Relaxed structures from a DFT study of a free-standing (001) film of 2 cation layers cut from monoclinic (P21/c) Hf0.5Zr0.5O2; Hf and Zr in alternate planes, with 2 × (O replaced by 2 F) on each face per 27 Å² cell

They can include metastable forms, forms that only their symmetry keeps from distorting, and reference structures, such as a clean host or a free molecule. Many lattices were held, and may come from another functional. Learned potentials proposed many of the starting structures, and made any amorphous part.

A film (8 F, 2 Hf, 4 O and 2 Zr atoms), relaxed in r2SCAN+rVV10:
16
Lattice="5.1087 0 0 0 5.2076 0 0 0 20.7" pbc="T T F"
F 2.248 0.454 6.997
F 4.547 1.378 7.911
F 4.121 3.92 7.871
Hf 2.984 0.268 8.729
F 1.161 4.572 9.086
Zr 0.051 2.784 9.302
O 1.896 1.955 9.36
O 3.575 3.971 10.288
O 4.118 1.271 10.372
Hf 2.561 2.458 11.346
O 0.712 3.288 11.312
F 1.456 0.701 11.61
Zr 4.73 4.969 11.955
F 3.114 3.859 12.743
F 3.584 1.368 12.791
F 0.31 4.781 13.703
